Relaxed point defects in Al2CS (I-42d)

Each is one defect in a periodic cell, named by the atoms that it adds and removes. Nearby atoms may have rearranged, and its site needn't be the most stable one. Unless it was free, the lattice is the bulk crystal's, which may come from another functional.

P in place of one S atom (Al32C16PS15, charge +1), relaxed in r2SCAN:
64
Lattice="-10.0302 0 0 0 -10.0302 0 -5.0151 -5.0151 9.6797" pbc="T T T"
S -7.532 -7.543 0.001
C -10.02 -0.002 0.005
C -10.031 -4.984 0.063
Al -9.165 -8.763 1.219
Al -4.105 -8.771 1.194
Al -5.911 -6.271 1.17
Al -0.895 -6.242 1.239
Al -4.15 -3.766 1.199
Al -9.109 -3.742 1.238
Al -5.898 -1.273 1.215
Al -0.88 -1.225 1.227
S -7.533 -10.021 2.437
S -2.499 -10.027 2.426
C -10.036 -7.502 2.422
C -5.016 -7.516 2.361
S -7.508 -5.008 2.424
S -2.517 -4.985 2.422
C -5.011 -2.511 2.422
C -10.018 -2.461 2.462
Al -8.659 -11.702 3.599
Al -3.752 -11.657 3.626
Al -6.221 -8.398 3.589
Al -11.345 -8.325 3.62
Al -8.758 -6.65 3.628
Al -3.818 -6.597 3.587
Al -6.246 -3.408 3.634
Al -11.271 -3.383 3.66
C -12.53 -12.532 4.849
S -5.021 -10.045 4.814
C -7.425 -7.48 4.807
C -2.63 -7.49 4.802
S -5.01 -4.983 4.846
S -10.025 -5.039 4.853
C -7.499 -2.528 4.866
P -10.191 -9.657 5.19
Al -8.103 -8.831 5.992
Al -3.449 -8.776 6.041
Al -11.727 -6.272 5.974
Al -6.59 -6.241 6.048
Al -11.711 -11.273 6.102
Al -6.571 -11.333 6.07
Al -8.431 -3.761 6.062
Al -3.37 -3.766 6.052
S -10.177 -8.006 6.813
S -4.995 -12.573 7.276
S -10.031 -12.538 7.271
C -12.668 -10.057 7.294
C -7.417 -10.074 7.289
S -5.02 -7.504 7.283
C -12.518 -5.039 7.256
C -7.508 -5.006 7.256
Al -11.271 -14.17 8.451
Al -6.239 -14.145 8.475
Al -13.85 -10.938 8.524
Al -8.752 -10.91 8.455
Al -11.357 -9.241 8.466
Al -6.224 -9.136 8.498
Al -13.781 -5.903 8.475
Al -8.636 -5.787 8.587
S -7.506 -12.535 9.677
C -10.03 -10.031 9.65
S -12.506 -7.519 9.66
S -7.537 -7.527 9.67
C -10.033 -5.038 9.673

P in place of one S atom (Al32C16PS15, charge +3), loosely relaxed in r2SCAN:
64
Lattice="-10.0302 0 0 0 -10.0302 0 -5.0151 -5.0151 9.6797" pbc="T T T"
S -7.526 -7.517 0.031
C -5.014 -4.99 0.029
S -7.553 -2.457 0.049
C -10.036 -4.947 0.111
Al -4.227 -8.708 1.121
Al -0.99 -1.159 1.11
Al -9.139 -8.792 1.223
Al -5.922 -6.225 1.232
Al -4.136 -3.734 1.217
Al -5.911 -1.234 1.231
Al -0.88 -6.298 1.251
Al -9.117 -3.679 1.279
S -2.667 -9.954 2.218
C -5.044 -7.496 2.416
S -2.524 -5.036 2.428
C -5.01 -2.494 2.43
S -7.554 -10.036 2.504
C -10.039 -7.585 2.461
S -7.556 -4.977 2.475
C -10.164 -2.3 2.568
Al -3.793 -11.51 3.532
Al -11.386 -8.524 3.53
Al -6.257 -8.394 3.641
Al -3.753 -6.694 3.63
Al -11.292 -3.599 3.614
Al -8.556 -11.738 3.716
Al -8.796 -6.673 3.655
Al -6.19 -3.424 3.656
P -10.787 -11.195 4.089
C -12.336 -12.295 4.714
C -12.513 -7.591 4.825
S -4.917 -4.985 4.839
S -4.999 -10.012 4.853
C -7.486 -7.479 4.858
S -10.013 -5.019 4.859
C -7.395 -2.571 4.919
Al -11.649 -6.31 6.022
Al -6.582 -11.266 6.079
Al -3.385 -8.789 6.06
Al -6.582 -6.214 6.072
Al -8.373 -3.766 6.085
Al -3.367 -3.736 6.068
Al -8.216 -8.609 6.22
Al -11.695 -11.385 6.401
S -10.032 -7.546 7.24
C -12.52 -5.012 7.212
S -9.995 -12.544 7.322
S -4.934 -12.48 7.263
C -12.54 -9.979 7.343
C -7.496 -10.027 7.284
S -4.992 -7.519 7.267
C -7.507 -5.009 7.287
Al -13.799 -5.877 8.442
Al -11.311 -14.174 8.469
Al -6.259 -14.121 8.469
Al -8.761 -10.875 8.513
Al -11.271 -9.097 8.533
Al -6.25 -9.114 8.513
Al -8.792 -5.876 8.474
Al -13.78 -10.866 8.583
C -15.029 -15.015 9.657
S -7.51 -12.496 9.667
S -7.538 -7.52 9.672
C -10.083 -5.019 9.66

P in place of one S atom (Al32C16PS15, charge +2, atomic moments summing to 0.6 μB), loosely relaxed in r2SCAN:
64
Lattice="-10.0302 0 0 0 -10.0302 0 -5.0151 -5.0151 9.6797" pbc="T T T"
S -7.523 -7.548 -0.001
C -9.998 -4.996 0.042
C -10.021 -0.003 0.002
Al -9.159 -8.775 1.217
Al -4.109 -8.775 1.198
Al -5.914 -6.269 1.177
Al -0.895 -6.257 1.221
Al -4.146 -3.763 1.199
Al -9.098 -3.746 1.238
Al -5.894 -1.273 1.214
Al -0.879 -1.229 1.223
S -7.54 -10.026 2.44
S -2.493 -10.023 2.427
C -10.029 -7.507 2.421
C -5.025 -7.519 2.365
S -7.508 -5.013 2.43
S -2.507 -4.992 2.403
C -5.01 -2.512 2.42
C -10.022 -2.473 2.453
Al -8.651 -11.733 3.577
Al -3.754 -11.651 3.617
Al -6.23 -8.42 3.585
Al -11.377 -8.306 3.609
Al -8.764 -6.639 3.631
Al -3.829 -6.589 3.58
Al -11.27 -3.401 3.645
Al -6.244 -3.407 3.634
S -5.021 -10.047 4.815
C -7.443 -7.494 4.809
C -2.638 -7.467 4.799
S -5.021 -4.991 4.84
C -2.504 -2.512 4.834
S -10.025 -5.039 4.852
C -7.499 -2.527 4.864
P -10.223 -9.587 5.238
Al -8.092 -8.826 6.046
Al -3.463 -8.754 6.017
Al -11.731 -6.255 5.972
Al -3.379 -3.782 6.049
Al -11.728 -11.327 6.116
Al -6.574 -11.334 6.067
Al -6.598 -6.24 6.063
Al -8.431 -3.761 6.057
S -10.176 -7.954 6.847
S -4.985 -12.566 7.264
S -10.032 -12.532 7.266
C -7.411 -10.087 7.304
C -12.638 -10.028 7.27
S -5.022 -7.51 7.28
C -12.52 -5.035 7.257
C -7.508 -4.999 7.258
Al -11.268 -14.177 8.45
Al -6.236 -14.142 8.476
Al -13.82 -10.977 8.514
Al -8.754 -10.913 8.466
Al -11.347 -9.207 8.492
Al -6.215 -9.137 8.499
Al -13.784 -5.9 8.473
Al -8.629 -5.785 8.593
S -7.506 -12.537 9.675
C -10.031 -10.031 9.656
S -12.513 -7.514 9.665
S -7.53 -7.53 9.669
C -10.031 -5.039 9.674

P in place of one S atom (Al64C32PS31, charge -1), relaxed in r2SCAN:
128
Lattice="0 -10.0302 -9.6797 -10.0302 0 -9.6797 10.0302 0 -9.6797" pbc="T T T"
Al -1.22 -8.43 -25.375
Al -3.377 -8.777 -22.993
Al 1.601 -8.811 -23.025
Al -1.626 -6.273 -22.984
C 2.526 -10.026 -21.77
S 0.002 -7.504 -21.768
C 2.507 -5.013 -21.775
Al 3.767 -9.151 -20.567
Al -6.268 -9.142 -20.568
Al -1.252 -9.149 -20.591
Al -3.764 -5.902 -20.571
Al 1.244 -5.903 -20.575
Al -1.257 -4.132 -20.566
C -5.018 -10.029 -19.356
S -2.509 -7.523 -19.364
S 2.508 -7.524 -19.361
C -0.002 -5.018 -19.359
C 5.015 -5.015 -19.357
S -2.509 -2.51 -19.359
S 2.507 -2.509 -19.358
C -0.001 0 -19.348
Al -4.132 -8.772 -18.154
Al 0.883 -8.776 -18.158
Al -5.901 -6.268 -18.15
Al -0.889 -6.27 -18.153
Al 4.129 -6.272 -18.151
Al 0.878 -3.765 -18.151
Al -9.148 -8.777 -18.128
Al 5.903 -8.785 -18.144
Al -4.13 -3.762 -18.15
Al -0.883 -1.254 -18.128
C -5.012 -7.519 -16.941
C -0.001 -7.525 -16.941
C 5.014 -7.524 -16.94
S -2.509 -5.019 -16.941
S 2.507 -5.02 -16.943
C 0.002 -2.526 -16.946
Al -6.275 -8.404 -15.735
Al -1.256 -8.409 -15.733
Al 3.763 -8.409 -15.728
Al -8.774 -6.653 -15.727
Al -3.762 -6.635 -15.73
Al 1.253 -6.637 -15.73
Al 6.273 -6.641 -15.731
Al -6.268 -3.396 -15.729
Al -1.257 -3.378 -15.727
Al 3.757 -3.389 -15.731
Al -3.756 -1.627 -15.736
Al 1.22 -1.601 -15.695
C -7.507 -7.513 -14.516
C -2.507 -7.524 -14.518
C 2.506 -7.524 -14.517
C 7.514 -7.509 -14.519
S -5.015 -5.016 -14.517
S -0.001 -5.019 -14.519
S 5.015 -5.016 -14.525
C -2.524 -2.518 -14.516
C 2.516 -2.522 -14.519
P 0 0 -14.519
Al -3.394 -8.779 -13.31
Al 1.622 -8.777 -13.307
Al -6.641 -6.271 -13.307
Al -1.623 -6.266 -13.31
Al 3.395 -6.266 -13.31
Al -8.408 -3.765 -13.311
Al -3.39 -3.76 -13.308
Al 1.625 -3.757 -13.304
Al 6.635 -3.765 -13.311
Al -6.637 -1.252 -13.309
Al 3.376 -1.253 -13.312
Al -1.602 -1.22 -13.345
S -5.011 -7.522 -12.097
S 0 -7.524 -12.097
S 5.013 -7.522 -12.102
C -2.508 -5.017 -12.095
C 2.51 -5.018 -12.096
C 7.52 -5.012 -12.096
S -5.02 -2.509 -12.097
S -0.002 -2.527 -12.088
S 5.017 -2.509 -12.102
S 10.029 -2.507 -12.097
C -7.525 0 -12.095
C -2.527 -0.004 -12.09
C 7.524 0 -12.095
Al -1.253 -9.146 -10.881
Al -3.76 -5.902 -10.888
Al 1.257 -5.899 -10.886
Al -6.271 -4.129 -10.888
Al -1.245 -4.127 -10.895
Al 3.763 -4.129 -10.891
Al -8.778 -0.884 -10.881
Al -3.767 -0.88 -10.887
Al 1.252 -0.882 -10.911
Al 6.267 -0.889 -10.888
S -2.507 -7.522 -9.678
S 2.508 -7.521 -9.679
C 0.002 -5.013 -9.68
C 5.015 -5.015 -9.679
S -2.508 -2.507 -9.681
S 2.509 -2.508 -9.684
C 0 0 -9.688
C 5.017 -0.002 -9.676
Al -0.879 -6.265 -8.472
Al -4.129 -3.758 -8.471
Al 0.888 -3.76 -8.473
Al -0.884 -1.254 -8.479
Al 4.131 -1.259 -8.474
Al -5.903 -1.246 -8.464
C -0.003 -7.503 -7.266
S -2.508 -5.011 -7.263
S 2.509 -5.012 -7.261
C -5.015 -2.507 -7.26
C 0 -2.506 -7.261
C 5.011 -2.511 -7.261
S -7.503 -0.001 -7.272
S -2.507 0 -7.264
S 2.507 -0.001 -7.264
S 7.502 0.001 -7.272
Al -1.253 -3.394 -6.05
Al 1.256 -1.622 -6.053
Al -3.763 -1.622 -6.049
S 0.001 -5.012 -4.84
C -2.507 -2.507 -4.838
C 2.507 -2.507 -4.838
S -5.012 0 -4.842
S 0 -0.001 -4.841
S 5.012 -0.001 -4.842
Al -1.622 -1.254 -3.627

P in place of one S atom (Al64C32PS31, atomic moments summing to 0.5 μB), relaxed in r2SCAN:
128
Lattice="0 -10.0302 -9.6797 -10.0302 0 -9.6797 10.0302 0 -9.6797" pbc="T T T"
C 0.001 -7.521 -26.608
Al -1.272 -8.385 -25.368
Al -3.399 -8.768 -22.998
Al 1.645 -8.763 -23.031
Al -1.629 -6.254 -22.982
C -2.512 -10.027 -21.789
S 0.004 -7.507 -21.788
Al -6.267 -9.146 -20.571
Al -1.246 -9.14 -20.588
Al 3.755 -9.135 -20.575
Al -3.762 -5.897 -20.568
Al 1.249 -5.891 -20.575
Al -1.257 -4.119 -20.563
S -7.524 -7.53 -19.353
S -2.501 -7.522 -19.37
S 2.501 -7.519 -19.367
S 7.517 -7.528 -19.357
C -0.001 -5.006 -19.354
C 5.013 -5.014 -19.358
C -0.002 0 -19.348
Al -4.122 -8.772 -18.157
Al 0.881 -8.776 -18.157
Al -5.898 -6.271 -18.153
Al 4.125 -6.269 -18.154
Al -4.135 -3.759 -18.152
Al -9.141 -8.785 -18.133
Al 5.889 -8.777 -18.148
Al -0.885 -6.267 -18.149
Al 0.895 -3.755 -18.147
Al -0.891 -1.246 -18.134
S 7.506 -10.023 -16.935
C -5.006 -7.521 -16.947
C -0.001 -7.524 -16.942
C 5.005 -7.519 -16.94
S -2.509 -5.015 -16.944
S 2.507 -5.015 -16.942
C -0.005 -2.51 -16.929
Al -6.26 -8.403 -15.739
Al -1.255 -8.409 -15.732
Al 3.754 -8.408 -15.732
Al -8.766 -6.635 -15.723
Al -3.758 -6.639 -15.734
Al 1.251 -6.639 -15.731
Al 6.252 -6.625 -15.731
Al -6.275 -3.392 -15.734
Al -1.266 -3.395 -15.722
Al 3.777 -3.405 -15.731
Al -3.774 -1.628 -15.738
Al 1.266 -1.645 -15.691
S 5.008 -10.029 -14.524
C -7.488 -7.494 -14.527
C -2.508 -7.525 -14.519
C 2.503 -7.523 -14.518
C 7.491 -7.486 -14.508
S -5.016 -5.015 -14.528
S -0.003 -5.02 -14.519
S 5.014 -5.014 -14.515
C -2.544 -2.535 -14.527
C 2.533 -2.543 -14.512
P 0.002 -0.002 -14.519
Al -1.648 -1.265 -13.352
Al -3.393 -8.78 -13.311
Al 1.62 -8.778 -13.309
Al -6.628 -6.25 -13.311
Al -1.625 -6.272 -13.309
Al 3.389 -6.271 -13.308
Al -8.41 -3.757 -13.31
Al -3.406 -3.779 -13.312
Al 1.626 -3.775 -13.304
Al 6.638 -3.757 -13.308
Al -6.642 -1.25 -13.31
Al 3.394 -1.262 -13.319
S -5.016 -7.523 -12.102
S -0.002 -7.526 -12.097
S 5.012 -7.521 -12.098
C -7.522 -5.006 -12.097
C -2.513 -5.023 -12.097
C 2.507 -5.024 -12.091
C 7.52 -5.003 -12.09
S -5.018 -2.507 -12.102
S -0.008 -2.523 -12.107
S 5.014 -2.508 -12.098
C 2.508 -0.003 -12.109
C 7.522 0.001 -12.095
Al -1.253 -9.147 -10.884
Al -3.766 -5.904 -10.888
Al 1.254 -5.91 -10.884
Al -6.268 -4.126 -10.889
Al -1.253 -4.14 -10.894
Al 3.76 -4.133 -10.889
Al -8.78 -0.883 -10.883
Al -3.758 -0.895 -10.894
Al 1.243 -0.889 -10.908
Al 6.264 -0.884 -10.891
C -0.002 -5.025 -9.673
C 5.014 -5.015 -9.679
S -7.52 -2.503 -9.676
S -2.504 -2.51 -9.687
S 2.498 -2.508 -9.691
S 7.521 -2.499 -9.673
C -5.008 0 -9.683
C -0.001 0.001 -9.69
C 5.004 0.001 -9.684
Al -0.898 -6.277 -8.467
Al -4.127 -3.762 -8.474
Al 0.882 -3.762 -8.47
Al -5.892 -1.252 -8.467
Al -0.884 -1.253 -8.478
Al 4.119 -1.258 -8.478
S -2.508 -5.014 -7.261
S 2.506 -5.015 -7.266
C -5.008 -2.509 -7.261
C -0.002 -2.505 -7.263
C 5.003 -2.508 -7.267
S -7.509 -0.008 -7.256
S -2.505 0 -7.267
S 2.501 0 -7.267
Al -1.254 -3.39 -6.051
Al -3.757 -1.621 -6.052
Al 1.252 -1.621 -6.053
S 0.001 -5.01 -4.841
C -2.506 -2.505 -4.838
C 2.505 -2.505 -4.84
S -5.012 -0.001 -4.844
S -0.001 0.001 -4.842
Al -1.622 -1.251 -3.628
S -0.001 -2.503 -2.417
C 2.504 0.001 -2.415
